Relaxed surfaces of BaZnPb (P63/mmc)

Miller indices refer to the conventional cell with roughly a = 4.8 Å, c = 9.4 Å. A slab's termination, or an adsorbate's site, needn't be the most stable one. Unless it was free, the lattice is the bulk crystal's, which may come from another functional.

A (10-12) slab (10 Ba, 10 Pb and 10 Zn atoms), relaxed in r2SCAN+rVV10:
30
Lattice="4.7718 0 0 0 12.8296 0 0 0 29.4965" pbc="T T F"
Pb 2.386 4.822 7.944
Ba 0 7.441 8.226
Zn 0 11.307 8.33
Ba 2.386 1.186 8.472
Pb 2.386 10.204 8.805
Zn 0 3.916 8.953
Pb 0 2.002 11.041
Zn 2.386 8.476 10.98
Ba 2.386 4.827 11.538
Ba 0 11.224 11.678
Zn 2.386 1.123 12.119
Pb 0 7.618 12.059
Zn 0 5.825 14.137
Pb 2.386 12.247 14.283
Ba 0 2.181 14.748
Ba 2.386 8.596 14.748
Pb 2.386 4.944 15.214
Zn 0 11.366 15.359
Zn 2.386 3.239 17.377
Pb 0 9.573 17.437
Ba 0 5.968 17.818
Ba 2.386 12.364 17.958
Pb 0 2.36 18.456
Zn 2.386 8.715 18.517
Zn 0 0.446 20.543
Pb 2.386 6.988 20.691
Ba 2.386 3.175 21.025
Zn 0 5.884 21.167
Ba 0 9.75 21.27
Pb 2.386 12.369 21.553

A (11-24) slab (12 Ba, 12 Pb and 12 Zn atoms), relaxed in r2SCAN+rVV10:
36
Lattice="8.265 0 0 0 13.6883 0 0 0 24.3519" pbc="T T F"
Pb 6.781 3.705 7.785
Pb 1.484 10.549 7.785
Ba 0.151 0.188 7.903
Ba 8.114 7.032 7.903
Zn 1.097 3.483 8.311
Zn 7.168 10.327 8.311
Pb 2.898 1.908 9.52
Pb 5.367 8.752 9.52
Zn 5.677 1.987 9.556
Ba 4.102 5.352 9.603
Zn 2.588 8.831 9.556
Ba 4.163 12.196 9.603
Pb 6.941 0.19 11.255
Zn 1.435 0.318 11.291
Pb 1.324 7.034 11.255
Zn 6.83 7.162 11.291
Ba 8.192 3.702 11.453
Ba 0.073 10.546 11.453
Ba 4.206 2.049 12.899
Ba 4.059 8.893 12.899
Zn 2.698 5.433 13.061
Pb 5.456 5.561 13.097
Zn 5.567 12.277 13.061
Pb 2.809 12.406 13.097
Ba 0.031 0.4 14.749
Ba 8.234 7.244 14.749
Pb 1.235 3.844 14.831
Zn 6.721 3.765 14.796
Zn 1.544 10.609 14.796
Pb 7.03 10.688 14.831
Zn 3.035 2.268 16.041
Zn 5.23 9.113 16.041
Ba 3.982 5.563 16.449
Ba 4.283 12.407 16.449
Pb 5.616 2.046 16.567
Pb 2.649 8.89 16.567

A (10-13) slab (20 Ba, 20 Pb and 20 Zn atoms), relaxed in r2SCAN+rVV10 with the first 18 atoms held:
60
Lattice="9.5436 0 0 2.3859 15.811 0 0 0 28.6237" pbc="T T F"
Zn 2.386 5.648 12.816
Zn 7.158 5.648 12.816
Ba 2.386 9.33 13.029
Ba 7.158 9.33 13.029
Zn 2.386 13.013 13.243
Zn 7.158 13.013 13.243
Pb 4.772 11.933 14.098
Pb 9.544 11.933 14.098
Ba 4.772 15.616 14.312
Ba 9.544 15.616 14.312
Pb 2.386 3.487 14.526
Pb 7.158 3.487 14.526
Zn 4.772 2.407 15.38
Zn 9.544 2.407 15.38
Ba 4.772 6.09 15.594
Ba 9.544 6.09 15.594
Zn 4.772 9.773 15.808
Zn 9.544 9.773 15.808
Ba 9.558 0.322 8.031
Zn 4.772 2.853 8.311
Zn 9.544 4.075 8.373
Pb 2.281 2.705 9.021
Pb 7.267 2.689 9.009
Ba 2.358 6.436 9.262
Ba 7.179 6.413 9.264
Pb 7.16 10.044 9.475
Pb 2.383 10.108 9.487
Zn 4.764 8.971 10.263
Zn 9.549 8.982 10.285
Ba 4.815 12.526 10.412
Ba 9.501 12.533 10.411
Zn 2.433 0.453 10.64
Zn 7.115 0.453 10.643
Pb 2.388 15.111 11.404
Pb 7.158 15.19 11.533
Ba 4.772 3.058 11.788
Ba 9.544 3.058 11.816
Pb 4.77 6.706 11.932
Pb 9.544 6.721 11.97
Pb 2.387 8.714 16.692
Pb 7.157 8.699 16.653
Ba 2.386 12.362 16.836
Ba 7.157 12.363 16.807
Pb 9.543 0.231 17.091
Pb 4.769 0.31 17.22
Zn 4.725 14.967 17.984
Zn 9.586 14.967 17.981
Ba 2.343 2.894 18.212
Ba 7.2 2.887 18.212
Zn 7.152 6.439 18.338
Zn 2.393 6.45 18.361
Pb 4.775 5.312 19.136
Pb 9.541 5.376 19.149
Ba 4.8 8.984 19.362
Ba 9.522 9.007 19.36
Pb 4.877 12.715 19.602
Pb 9.434 12.732 19.615
Zn 7.157 11.345 20.25
Zn 2.386 12.568 20.313
Ba 7.143 15.099 20.593

A (0001) slab (8 Ba, 8 Pb and 8 Zn atoms), relaxed in r2SCAN+rVV10:
24
Lattice="4.7718 0 0 0 8.265 0 0 0 35.4254" pbc="T T F"
Ba 0 8.152 8.317
Pb 2.386 1.433 10.186
Zn 0 2.813 10.257
Zn 2.386 6.827 10.445
Pb 0 5.487 10.484
Ba 0 0.03 12.816
Ba 2.386 4.088 12.79
Zn 2.386 1.37 15.247
Zn 0 5.511 15.206
Pb 2.386 6.89 15.248
Pb 0 2.751 15.284
Ba 2.386 4.141 17.699
Ba 0 8.257 17.727
Pb 2.386 1.382 20.141
Zn 0 2.762 20.179
Pb 0 5.507 20.177
Zn 2.386 6.886 20.22
Ba 0 0.045 22.636
Ba 2.386 4.102 22.609
Pb 2.386 6.911 24.941
Zn 0 5.57 24.98
Zn 2.386 1.32 25.168
Pb 0 2.699 25.24
Ba 2.386 4.246 27.108
